Relaxed point defects in CsLuHgTe3 (Cmcm)

Each is one defect in a periodic cell, named by the atoms that it adds and removes. Nearby atoms may have rearranged, and its site needn't be the most stable one. Unless it was free, the lattice is the bulk crystal's, which may come from another functional.

Lu in place of one Cs atom (Cs7Hg8Lu9Te24, charge +2), relaxed in r2SCAN+rVV10:
48
Lattice="6.6322 8.3554 0 4.4214 0 11.6421 11.0536 -8.3554 0" pbc="T T T"
Lu 13.146 -0.034 0.031
Te 6.599 2.17 0.446
Te 11.084 2.155 0.43
Te 8.955 -6.263 0.648
Te 2.027 2.193 0.604
Lu 11.023 -6.268 2.906
Cs 6.747 -4.175 2.905
Cs 15.482 -4.065 2.902
Te 12.932 -1.269 2.893
Te 4.683 -1.127 2.911
Te 8.896 -1.036 2.898
Te 17.71 -0.843 2.907
Hg 14.961 0.492 2.936
Hg 2.756 0.714 2.861
Hg 6.843 0.92 2.902
Hg 10.982 0.924 2.901
Cs 8.853 4.285 2.91
Te 13.118 -6.195 5.182
Te 15.615 2.115 5.175
Te 6.614 2.174 5.363
Te 11.103 2.153 5.37
Lu 4.506 0.031 5.792
Lu 8.843 0.091 5.796
Lu 13.148 -0.025 5.853
Lu 17.69 -0.06 6.009
Te 15.435 -2.024 6.243
Te 6.65 -2.005 6.29
Te 10.985 -2.048 6.258
Te 8.891 6.346 6.256
Cs 8.831 -4.109 8.707
Cs 13.239 -4.112 8.72
Cs 17.689 -4.098 8.718
Hg 15.45 -0.771 8.741
Hg 6.658 -0.715 8.74
Hg 11.047 -0.749 8.702
Hg 19.897 -0.737 8.73
Te 4.408 1.15 8.692
Te 13.274 1.119 8.677
Cs 11.087 4.254 8.743
Te 17.686 1.123 8.776
Te 8.842 1.151 8.761
Te 15.416 -2.061 11.184
Te 11.077 -2.015 11.174
Te 19.853 -2.034 11.192
Te 13.305 6.351 11.213
Lu 11.045 8.295 11.454
Lu 8.934 0.03 11.589
Lu 13.261 0.089 11.638

Lu in place of one Cs atom (Cs7Hg8Lu9Te24, charge +1, atomic moments summing to 0.6 μB), relaxed in r2SCAN+rVV10:
48
Lattice="6.6322 8.3554 0 4.4214 0 11.6421 11.0536 -8.3554 0" pbc="T T T"
Lu 13.183 -0.02 0.064
Te 6.605 2.195 0.438
Te 11.086 2.168 0.424
Te 8.965 -6.266 0.595
Te 2.028 2.166 0.563
Lu 11.021 -6.403 2.91
Cs 6.799 -4.213 2.897
Cs 15.405 -4.102 2.907
Te 12.878 -1.27 2.907
Te 4.752 -1.122 2.896
Te 8.892 -1.007 2.897
Te 17.696 -0.932 2.905
Hg 15.015 0.413 2.927
Hg 2.642 0.56 2.881
Hg 10.985 0.947 2.9
Hg 6.84 0.952 2.899
Cs 8.884 4.301 2.904
Te 13.107 -6.212 5.238
Te 15.625 2.105 5.232
Te 6.614 2.189 5.369
Te 11.097 2.175 5.374
Lu 4.47 0.049 5.758
Lu 13.194 0.013 5.821
Lu 8.846 0.103 5.792
Lu 17.693 -0.028 6.03
Te 6.646 -1.987 6.27
Te 11.003 -2.012 6.257
Te 15.442 -2.021 6.26
Te 8.878 6.335 6.255
Cs 8.855 -4.098 8.679
Cs 13.239 -4.108 8.739
Hg 6.672 -0.704 8.725
Hg 11.048 -0.725 8.701
Hg 19.899 -0.741 8.73
Te 4.41 1.14 8.655
Te 13.275 1.14 8.677
Cs 11.09 4.276 8.732
Cs 17.671 -4.094 8.753
Hg 15.439 -0.76 8.757
Te 17.69 1.109 8.815
Te 8.842 1.175 8.755
Te 11.061 -1.979 11.174
Te 15.42 -2.042 11.2
Te 19.871 -2.04 11.196
Te 13.306 6.353 11.194
Lu 4.418 -0.024 11.436
Lu 8.888 0.079 11.611
Lu 13.26 0.101 11.634

Lu in place of one Hg atom (Cs8Hg7Lu9Te24, charge +1), loosely relaxed in r2SCAN+rVV10:
48
Lattice="6.6322 8.3554 0 4.4214 0 11.6421 11.0536 -8.3554 0" pbc="T T T"
Lu 4.396 0.004 0.025
Te 8.857 -6.25 0.414
Te 2.21 2.095 0.446
Te 6.619 2.1 0.413
Te 11.052 2.017 0.539
Cs 11.079 -4.176 2.911
Te 4.418 -1.053 2.909
Te 8.683 -1.085 2.903
Te 13.448 -1.086 2.915
Te 17.69 -1.046 2.905
Lu 11.07 0.415 2.894
Hg 2.213 0.798 2.906
Hg 6.52 0.916 2.91
Hg 15.595 0.925 2.905
Cs 4.441 4.139 2.916
Cs 13.259 4.144 2.899
Cs 8.799 4.21 2.903
Te 11.06 1.999 5.265
Te 13.283 -6.264 5.369
Te 6.643 2.096 5.404
Te 15.499 2.11 5.399
Lu 4.417 0.012 5.822
Lu 17.713 0.017 5.792
Lu 8.766 -0.017 5.935
Lu 13.358 -0.01 5.904
Te 11.061 -2.053 6.231
Te 6.612 -2.098 6.255
Te 15.507 -2.073 6.298
Te 8.84 6.29 6.257
Cs 13.285 -4.146 8.721
Hg 6.619 -0.812 8.719
Hg 11.038 -0.803 8.709
Hg 19.906 -0.81 8.73
Te 4.424 1.061 8.722
Te 8.834 1.069 8.747
Te 13.264 1.087 8.727
Te 17.703 1.08 8.714
Cs 11.051 4.182 8.666
Cs 8.844 -4.166 8.762
Cs 17.689 -4.156 8.762
Hg 15.492 -0.789 8.762
Te 11.033 -2.087 11.174
Te 19.928 -2.089 11.195
Te 15.481 -2.04 11.242
Te 13.266 6.273 11.183
Lu 13.176 -0.008 11.547
Lu 17.779 -0.002 11.526
Lu 4.444 0.013 11.625

Hg in place of one Te atom (Cs8Hg9Lu8Te23, charge +2), relaxed in r2SCAN+rVV10:
48
Lattice="6.6322 8.3554 0 4.4214 0 11.6421 11.0536 -8.3554 0" pbc="T T T"
Lu 13.25 -0.014 0.009
Lu 17.652 -0.04 0.097
Te 6.584 2.053 0.428
Te 11.024 2.063 0.436
Te 8.843 -6.293 0.475
Te 2.242 2.043 0.459
Cs 11.006 -4.162 2.924
Te 8.789 -1.121 2.866
Te 13.254 -1.093 2.908
Hg 4.35 -0.824 2.918
Hg 11.057 0.763 2.886
Hg 15.435 0.782 2.93
Hg 6.846 0.895 2.88
Hg 1.889 0.958 2.936
Cs 4.387 4.135 2.907
Cs 13.22 4.119 2.913
Cs 8.889 4.178 2.907
Te 17.687 -1.12 2.953
Te 6.591 2.041 5.344
Te 11.034 2.046 5.349
Te 13.306 -6.306 5.405
Te 15.488 2.063 5.382
Lu 8.851 -0.05 5.729
Lu 13.261 -0.019 5.814
Lu 17.653 -0.01 5.89
Te 6.562 -2.061 6.228
Lu 4.426 0.069 6.157
Te 8.91 6.312 6.207
Te 11.031 -2.099 6.269
Te 15.464 -2.097 6.268
Te 8.816 1.1 8.597
Cs 17.69 -4.12 8.713
Hg 6.626 -0.829 8.738
Hg 11.03 -0.829 8.724
Hg 15.46 -0.813 8.731
Hg 19.898 -0.822 8.729
Te 13.233 1.04 8.713
Cs 15.469 4.154 8.713
Cs 13.245 -4.153 8.766
Te 17.693 1.041 8.75
Cs 11.075 4.188 8.754
Te 4.428 1.099 8.867
Te 15.467 -2.097 11.194
Te 19.9 -2.098 11.187
Te 10.977 -2.049 11.243
Lu 8.839 0.067 11.305
Te 13.32 6.303 11.25
Lu 13.279 -0.016 11.569

Hg in place of one Te atom (Cs8Hg9Lu8Te23, charge -2), relaxed in r2SCAN+rVV10:
48
Lattice="6.6322 8.3554 0 4.4214 0 11.6421 11.0536 -8.3554 0" pbc="T T T"
Lu 8.781 0.039 0.094
Lu 4.372 0.153 0.286
Te 8.79 -6.259 0.438
Te 6.65 2.133 0.423
Te 2.091 2.238 0.391
Te 11.057 2.085 0.465
Cs 11.029 -4.168 2.912
Hg 4.205 -1.867 2.875
Te 13.302 -1.071 2.907
Te 17.779 -0.983 2.861
Hg 6.079 0.464 2.934
Hg 2.783 0.732 2.891
Hg 11.079 0.755 2.929
Hg 15.56 0.755 2.899
Cs 8.645 3.889 2.91
Cs 13.383 4.088 2.941
Cs 4.476 4.199 2.894
Te 8.843 -0.994 2.96
Te 13.169 -6.137 5.393
Te 11.08 2.078 5.396
Te 15.456 2.075 5.374
Te 6.682 2.154 5.43
Lu 4.401 0.179 5.549
Lu 17.733 0.058 5.721
Lu 13.262 -0.013 5.846
Lu 8.781 0.068 5.865
Te 8.893 6.343 6.134
Te 6.537 -2.004 6.216
Te 15.505 -2.054 6.25
Te 11.012 -2.049 6.309
Hg 19.9 -0.806 8.648
Te 4.385 1.06 8.626
Cs 8.804 -4.127 8.745
Cs 13.261 -4.137 8.746
Hg 6.596 -0.776 8.731
Hg 15.486 -0.793 8.728
Te 17.68 1.066 8.712
Cs 6.657 4.193 8.703
Cs 11.054 4.2 8.743
Hg 11.024 -0.806 8.811
Te 8.832 1.036 8.839
Te 13.256 1.043 8.754
Te 15.428 -2.057 11.202
Te 19.91 -2.03 11.153
Te 13.287 6.352 11.245
Te 10.962 -2.026 11.317
Lu 15.505 -8.252 11.609
Lu 17.666 -0.001 11.611

Hg in place of one Te atom (Cs8Hg9Lu8Te23, charge -4), relaxed in r2SCAN+rVV10:
48
Lattice="6.6322 8.3554 0 4.4214 0 11.6421 11.0536 -8.3554 0" pbc="T T T"
Lu 10.963 -8.206 0.02
Lu 8.834 0.12 0.035
Lu 13.199 0.342 0.069
Te 8.832 -6.164 0.349
Te 2.287 2.093 0.444
Te 10.839 2.307 0.366
Te 6.563 2.183 0.501
Cs 10.974 -4.474 2.566
Hg 14.557 -0.658 2.64
Cs 6.764 -4.095 2.807
Te 4.584 -1.037 2.867
Te 17.707 -0.942 2.864
Hg 2.306 0.713 2.908
Hg 6.885 0.756 2.896
Hg 12.019 0.809 2.873
Cs 8.899 4.216 2.941
Cs 15.49 -4.111 3.016
Te 9.15 -0.897 2.955
Te 12.56 -2.247 4.707
Te 15.529 2.001 5.106
Te 13.346 -6.22 5.353
Te 6.729 2.074 5.383
Te 11.066 2.095 5.432
Hg 9.745 -3.05 5.686
Lu 17.732 0.113 5.728
Lu 4.434 0.078 5.779
Lu 8.94 -0.009 5.871
Lu 13.398 0.171 5.934
Te 8.894 6.338 6.197
Te 6.523 -1.998 6.312
Te 15.782 -1.964 6.492
Hg 10.915 -1.114 7.965
Cs 13.31 -3.955 8.656
Hg 19.933 -0.711 8.656
Hg 6.703 -0.644 8.747
Te 4.442 1.168 8.695
Te 17.793 1.24 8.689
Cs 11.079 4.232 8.722
Cs 17.735 -4.084 8.819
Te 13.197 1.01 8.781
Te 8.848 1.198 8.765
Cs 15.361 4.138 8.804
Hg 15.592 -0.55 8.88
Te 11.087 -1.943 11.035
Te 19.811 -1.916 11.148
Te 13.197 6.376 11.187
Te 15.567 -1.909 11.332
Lu 8.91 0.019 11.549

Hg in place of one Te atom (Cs8Hg9Lu8Te23, charge +1, atomic moments summing to 0.5 μB), relaxed in r2SCAN+rVV10:
48
Lattice="6.6322 8.3554 0 4.4214 0 11.6421 11.0536 -8.3554 0" pbc="T T T"
Lu 13.291 -0.016 0.005
Lu 6.645 8.339 0.062
Te 2.261 2.095 0.424
Te 6.659 2.086 0.444
Te 8.871 -6.282 0.469
Te 11.092 2.057 0.453
Hg 12.984 -7.262 2.919
Cs 10.931 -4.05 2.914
Hg 3.872 -1.315 2.936
Te 13.284 -1.075 2.906
Te 17.757 -1.076 2.933
Te 8.661 -0.981 2.886
Hg 6.027 0.632 2.874
Hg 11.01 0.714 2.902
Hg 15.485 0.79 2.926
Cs 8.758 3.921 2.898
Cs 4.434 4.181 2.9
Cs 13.206 4.169 2.919
Te 6.652 2.053 5.328
Te 13.335 -6.276 5.416
Te 11.091 2.06 5.352
Te 15.527 2.077 5.379
Lu 8.868 -0.006 5.734
Lu 13.292 0 5.818
Lu 17.705 -0.004 5.865
Lu 4.527 0.097 6.062
Te 8.963 6.317 6.166
Te 6.622 -2.062 6.275
Te 11.06 -2.074 6.27
Te 15.5 -2.079 6.26
Te 8.833 1.099 8.646
Cs 8.868 -4.19 8.742
Hg 11.036 -0.802 8.73
Hg 15.486 -0.795 8.728
Hg 19.935 -0.841 8.686
Te 13.266 1.047 8.723
Te 17.731 1.039 8.738
Cs 6.66 4.233 8.655
Cs 13.277 -4.132 8.766
Hg 6.651 -0.828 8.781
Te 4.444 1.092 8.823
Cs 11.102 4.183 8.764
Te 11.031 -2.051 11.228
Te 15.496 -2.078 11.192
Te 19.949 -2.088 11.167
Te 13.373 6.331 11.299
Lu 8.941 0.116 11.423
Lu 13.287 0.016 11.633

Hg in place of one Te atom (Cs8Hg9Lu8Te23, charge -1, atomic moments summing to 0.6 μB), relaxed in r2SCAN+rVV10:
48
Lattice="6.6322 8.3554 0 4.4214 0 11.6421 11.0536 -8.3554 0" pbc="T T T"
Lu 11.088 -8.285 0.037
Lu 4.368 0.189 0.045
Lu 8.778 0.036 0.054
Te 6.632 2.136 0.438
Te 2.123 2.214 0.446
Te 8.815 -6.287 0.453
Te 11.049 2.065 0.464
Hg 4.315 -1.917 2.8
Cs 11.003 -4.14 2.919
Cs 15.533 -4.092 2.899
Te 13.28 -1.052 2.912
Te 8.669 -0.977 2.932
Te 17.881 -0.989 2.895
Hg 5.924 0.653 2.94
Hg 10.978 0.703 2.916
Hg 15.607 0.722 2.908
Hg 2.873 0.751 2.898
Cs 8.655 3.888 2.909
Cs 13.391 3.981 2.936
Te 13.208 -6.163 5.356
Te 11.074 2.063 5.367
Te 15.48 2.054 5.373
Te 6.674 2.16 5.412
Lu 8.795 0.049 5.809
Lu 13.261 -0.016 5.839
Lu 17.741 0.044 5.767
Lu 4.415 0.224 5.821
Te 6.536 -2.002 6.21
Te 8.931 6.352 6.156
Te 11.002 -2.06 6.29
Te 15.508 -2.057 6.256
Cs 13.252 -4.13 8.741
Cs 17.705 -4.133 8.723
Hg 6.595 -0.798 8.725
Hg 15.476 -0.786 8.731
Hg 19.92 -0.806 8.673
Te 13.237 1.039 8.742
Te 4.405 1.1 8.735
Te 17.693 1.059 8.725
Cs 11.054 4.197 8.734
Cs 15.439 4.199 8.736
Hg 10.998 -0.812 8.782
Te 8.813 1.072 8.753
Te 15.424 -2.064 11.201
Te 19.923 -2.037 11.167
Te 13.299 6.347 11.236
Te 10.941 -2.014 11.292
Lu 17.663 -0.009 11.624

Hg in place of one Lu atom (Cs8Hg9Lu7Te24, charge -2, atomic moments summing to 0.6 μB), relaxed in r2SCAN+rVV10:
48
Lattice="6.6322 8.3554 0 4.4214 0 11.6421 11.0536 -8.3554 0" pbc="T T T"
Lu 13.268 0.054 0.024
Te 2.296 2.057 0.43
Te 6.636 2.062 0.426
Te 10.995 2.101 0.448
Te 8.623 -6.131 0.507
Cs 11.048 -4.277 2.819
Hg 15.549 0.763 2.83
Te 4.438 -1.068 2.883
Te 8.872 -1.077 2.905
Te 13.247 -1.068 2.937
Hg 2.142 0.734 2.864
Hg 6.653 0.768 2.883
Hg 11.078 0.809 2.903
Cs 4.398 4.142 2.87
Cs 8.827 4.194 2.875
Cs 13.235 4.173 2.982
Te 17.667 -1.128 3.076
Te 13.257 -6.271 5.336
Te 6.67 2.097 5.321
Te 11.046 2.08 5.383
Te 15.477 2.062 5.359
Lu 4.414 0.024 5.798
Lu 8.831 -0.01 5.822
Lu 13.277 0.013 5.817
Lu 17.696 -0.016 5.839
Te 6.63 -2.057 6.276
Te 11.063 -2.078 6.255
Te 15.441 -2.09 6.314
Te 8.851 6.279 6.299
Te 4.441 1.132 8.564
Cs 8.872 -4.169 8.653
Hg 11.029 -0.805 8.734
Te 8.861 1.074 8.701
Te 13.236 1.081 8.732
Cs 13.281 -4.19 8.763
Cs 17.709 -4.14 8.765
Hg 6.562 -0.759 8.804
Hg 15.456 -0.763 8.754
Hg 19.965 -0.729 8.773
Te 17.67 1.074 8.753
Cs 11.06 4.282 8.817
Te 13.486 6.132 11.128
Te 11.114 -2.097 11.189
Te 15.47 -2.055 11.213
Te 19.81 -2.056 11.205
Lu 8.84 -0.05 11.613
Lu 13.264 0.004 11.64
Hg 11.059 8.347 11.64

Te in place of one Lu atom (Cs16Hg16Lu15Te49, charge +1), relaxed in r2SCAN+rVV10:
96
Lattice="8.8429 0 -11.6421 -8.8429 0 -11.6421 0 16.7108 0" pbc="T T T"
Te -0.001 10.444 -22.837
Cs -0.001 4.168 -20.363
Hg 0.002 9.159 -20.374
Te 0 15.666 -20.423
Te -2.233 2.108 -17.897
Te 2.237 2.108 -17.895
Te 0.004 10.44 -17.909
Lu -2.205 8.353 -17.47
Lu 2.206 8.352 -17.471
Lu 0 0.087 -17.417
Te -2.176 14.666 -17.061
Te 2.172 14.665 -17.06
Te -4.424 6.281 -17.014
Te -0.003 6.266 -17.024
Te 4.42 6.281 -17.013
Te -4.385 1.072 -14.552
Te 4.385 1.068 -14.553
Cs -6.626 4.207 -14.558
Cs -2.214 4.218 -14.552
Cs 2.215 4.219 -14.552
Hg -0.001 7.544 -14.556
Te -2.213 9.398 -14.554
Te 2.211 9.4 -14.554
Cs -4.401 12.522 -14.613
Cs 0.001 12.526 -14.583
Cs 4.4 12.523 -14.613
Hg -6.562 15.919 -14.591
Hg -2.189 15.911 -14.58
Hg 2.187 15.908 -14.579
Hg 6.563 15.917 -14.592
Te 0.001 1.091 -14.538
Hg -4.431 7.551 -14.541
Hg 4.428 7.553 -14.54
Te -4.429 6.268 -12.074
Te 0.001 6.273 -12.085
Te 4.432 6.268 -12.074
Te -2.203 14.617 -12.118
Te 2.199 14.615 -12.117
Te -6.622 14.688 -12.078
Te 6.625 14.683 -12.08
Lu -4.346 0.004 -11.642
Lu -0.004 0 -11.644
Lu -6.644 8.355 -11.642
Lu -2.216 8.355 -11.642
Lu 2.217 8.355 -11.642
Lu 6.643 8.356 -11.642
Lu 4.344 16.708 -11.644
Te -6.627 2.028 -11.204
Te 6.62 2.024 -11.207
Te -2.203 2.096 -11.167
Te 2.199 2.093 -11.167
Te -4.431 10.442 -11.21
Te -0.001 10.437 -11.2
Te 4.429 10.443 -11.211
Hg -6.564 0.792 -8.693
Hg -2.187 0.803 -8.705
Hg 2.188 0.8 -8.705
Hg 6.561 0.792 -8.693
Cs -4.401 4.189 -8.672
Cs -0.001 4.185 -8.703
Cs 4.401 4.189 -8.672
Te -6.634 7.299 -8.736
Te -2.211 7.311 -8.73
Te 2.213 7.313 -8.729
Te 6.636 7.3 -8.735
Hg -4.428 9.158 -8.744
Hg 0.001 9.167 -8.728
Hg 4.431 9.16 -8.744
Cs -6.627 12.505 -8.727
Cs -2.215 12.492 -8.732
Cs 2.213 12.492 -8.733
Cs 6.626 12.503 -8.726
Te -4.385 15.642 -8.733
Te -0.001 15.62 -8.748
Te 4.385 15.639 -8.733
Te -4.42 10.431 -6.272
Te 0.003 10.445 -6.26
Te 4.424 10.43 -6.271
Te -2.173 2.046 -6.225
Te 2.176 2.045 -6.223
Lu -0.001 16.625 -5.869
Lu -4.422 0 -5.823
Lu 4.42 0.001 -5.822
Lu -2.206 8.359 -5.814
Lu 2.205 8.358 -5.814
Te -0.004 6.271 -5.375
Te -2.237 14.603 -5.39
Te 2.231 14.603 -5.388
Te -0.001 1.044 -2.863
Cs -2.216 4.205 -2.915
Hg -0.002 7.552 -2.91
Te -2.209 9.413 -2.907
Te 2.207 9.411 -2.907
Cs 0 12.543 -2.921
Te 0 6.267 -0.448
Te -0.001 0 0

One Cs vacancy (Cs15Hg16Lu16Te48, charge -1), relaxed in r2SCAN+rVV10:
95
Lattice="8.8429 0 -11.6421 -8.8429 0 -11.6421 0 16.7108 0" pbc="T T T"
Lu -0.003 16.706 -23.268
Te 0.005 10.455 -22.841
Hg -2.14 0.878 -20.373
Hg 2.103 0.891 -20.373
Te -2.14 7.273 -20.373
Te 2.151 7.272 -20.373
Hg 0.009 9.188 -20.369
Te -0.007 15.635 -20.375
Te -2.191 2.066 -17.883
Te 2.189 2.067 -17.883
Te 0.009 10.453 -17.896
Lu -4.398 -0.001 -17.469
Lu 4.394 0.003 -17.472
Lu -2.189 8.355 -17.47
Lu 2.207 8.355 -17.476
Lu -0.002 16.703 -17.48
Te -4.413 6.282 -17.011
Te 0.006 6.27 -17.049
Te 4.424 6.284 -17.012
Te -2.215 14.614 -17.009
Te 2.207 14.616 -17.012
Te -4.429 1.058 -14.551
Te 4.413 1.057 -14.551
Cs -2.206 4.188 -14.565
Cs 2.208 4.188 -14.561
Hg 0.002 7.529 -14.588
Cs -4.423 12.543 -14.556
Cs 4.418 12.543 -14.554
Hg 6.622 15.905 -14.558
Te -0.005 1.05 -14.546
Cs -6.635 4.19 -14.542
Cs 6.636 4.188 -14.542
Hg -4.42 7.571 -14.548
Hg 4.422 7.573 -14.549
Te -2.2 9.416 -14.545
Te 2.205 9.419 -14.547
Cs -0.004 12.552 -14.528
Hg -2.221 15.905 -14.549
Hg 2.205 15.902 -14.548
Te -4.415 6.279 -12.087
Te 0.007 6.287 -12.094
Te 4.435 6.278 -12.088
Te -6.636 14.617 -12.094
Te -2.219 14.632 -12.08
Te 2.204 14.635 -12.076
Te 6.631 14.614 -12.096
Lu -4.45 0.004 -11.634
Lu -0.013 0.007 -11.636
Lu 4.443 -0.001 -11.636
Lu -6.633 8.355 -11.625
Lu -2.206 8.357 -11.637
Lu 2.225 8.356 -11.638
Lu 6.652 8.357 -11.632
Te -6.657 2.071 -11.219
Te -2.231 2.089 -11.192
Te 2.218 2.081 -11.195
Te 6.646 2.066 -11.221
Te -4.418 10.431 -11.188
Te 0.005 10.43 -11.185
Te 4.427 10.432 -11.185
Hg -2.245 0.801 -8.73
Hg 2.23 0.803 -8.729
Cs -4.575 4.167 -8.728
Cs -0.003 4.166 -8.73
Cs 4.571 4.17 -8.729
Te -2.23 7.289 -8.727
Te 2.234 7.289 -8.728
Hg -4.497 9.107 -8.733
Hg 0.003 9.123 -8.728
Hg 4.508 9.103 -8.732
Cs -6.617 12.522 -8.731
Cs -2.218 12.524 -8.729
Cs 2.219 12.521 -8.73
Cs 6.618 12.523 -8.729
Te -4.469 15.686 -8.734
Te -0.004 15.667 -8.731
Te 4.455 15.676 -8.734
Te -2.228 2.088 -6.267
Te 2.225 2.082 -6.264
Te -4.414 10.429 -6.278
Te 0.01 10.431 -6.272
Te 4.432 10.43 -6.278
Lu -0.008 0.007 -5.829
Lu -2.201 8.358 -5.816
Lu 2.227 8.358 -5.814
Te 0.007 6.284 -5.366
Te -2.22 14.633 -5.385
Te 2.204 14.635 -5.387
Te -0.005 1.051 -2.92
Hg 0.003 7.529 -2.873
Te -2.2 9.418 -2.912
Te 2.208 9.419 -2.91
Cs -0.002 12.553 -2.935
Hg 2.207 15.903 -2.916
Te 0.009 6.272 -0.411

One Hg vacancy (Cs16Hg15Lu16Te48, charge -2), relaxed in r2SCAN+rVV10:
95
Lattice="8.8429 0 -11.6421 -8.8429 0 -11.6421 0 16.7108 0" pbc="T T T"
Te 0 10.454 -22.802
Hg -2.207 0.815 -20.375
Cs 0.001 4.251 -20.374
Te -2.063 7.402 -20.375
Te 2.063 7.399 -20.377
Cs -2.129 12.377 -20.373
Cs 2.134 12.372 -20.372
Te 0 15.653 -20.375
Te 0.003 10.449 -17.95
Te -2.213 2.094 -17.911
Te 2.215 2.093 -17.91
Lu -2.11 8.443 -17.557
Lu 2.111 8.437 -17.558
Lu -0.001 0.013 -17.473
Te -4.381 6.312 -17.039
Te -0.003 6.273 -16.991
Te 4.379 6.309 -17.038
Te -2.218 14.648 -17.031
Te 2.213 14.648 -17.03
Cs -0.002 12.462 -14.656
Te -4.419 1.077 -14.555
Te -0.001 1.086 -14.557
Te 4.42 1.075 -14.554
Cs -6.616 4.277 -14.566
Cs 6.617 4.276 -14.564
Hg -4.422 7.548 -14.553
Hg 4.42 7.548 -14.553
Te -6.618 9.406 -14.562
Te 6.617 9.405 -14.562
Cs -4.422 12.495 -14.554
Cs 4.422 12.497 -14.557
Hg -2.205 15.916 -14.564
Hg 2.204 15.917 -14.564
Cs -2.226 4.274 -14.541
Cs 2.225 4.274 -14.541
Hg -0.001 7.592 -14.55
Te -2.225 9.407 -14.546
Te 2.224 9.405 -14.546
Te -4.459 6.312 -12.068
Te 0.001 6.293 -12.08
Te 4.464 6.313 -12.067
Te -6.624 14.65 -12.08
Te -2.202 14.639 -12.1
Te 2.208 14.638 -12.1
Te 6.631 14.649 -12.078
Lu 0.001 0.009 -11.652
Lu -2.24 8.363 -11.653
Lu 2.24 8.363 -11.652
Lu -8.841 0.014 -11.639
Lu -4.412 0.011 -11.644
Lu 4.416 0.009 -11.643
Lu -6.733 8.444 -11.551
Lu 6.732 8.447 -11.55
Te -6.629 2.094 -11.196
Te -2.211 2.094 -11.189
Te 2.21 2.093 -11.189
Te 6.628 2.093 -11.196
Te -4.404 10.448 -11.177
Te -0.003 10.439 -11.205
Te 4.401 10.45 -11.177
Hg -6.633 0.814 -8.732
Hg -2.232 0.799 -8.732
Hg 2.235 0.797 -8.732
Cs 0.001 4.228 -8.73
Cs -4.477 4.313 -8.732
Cs 4.478 4.313 -8.731
Te -2.202 7.324 -8.732
Te 2.202 7.325 -8.732
Hg -4.53 9.068 -8.733
Hg 4.529 9.068 -8.732
Hg -0.001 9.179 -8.73
Cs -2.234 12.463 -8.728
Cs 2.233 12.465 -8.729
Te -4.434 15.64 -8.734
Te 4.436 15.638 -8.735
Te 0.001 15.659 -8.732
Te -2.213 2.094 -6.274
Te 2.214 2.095 -6.275
Te -4.404 10.445 -6.287
Te 0 10.436 -6.253
Te 4.405 10.447 -6.286
Lu -4.417 0.008 -5.825
Lu 0 0.013 -5.818
Lu 4.415 0.009 -5.827
Lu -2.243 8.36 -5.81
Lu 2.241 8.362 -5.811
Te -0.002 6.291 -5.388
Te -2.206 14.64 -5.367
Te 2.203 14.642 -5.366
Te -0.001 1.087 -2.91
Hg 0 7.59 -2.918
Hg -2.206 15.918 -2.902
Hg 2.206 15.921 -2.902
Cs 0 12.454 -2.809
Te 0.001 6.278 -0.475
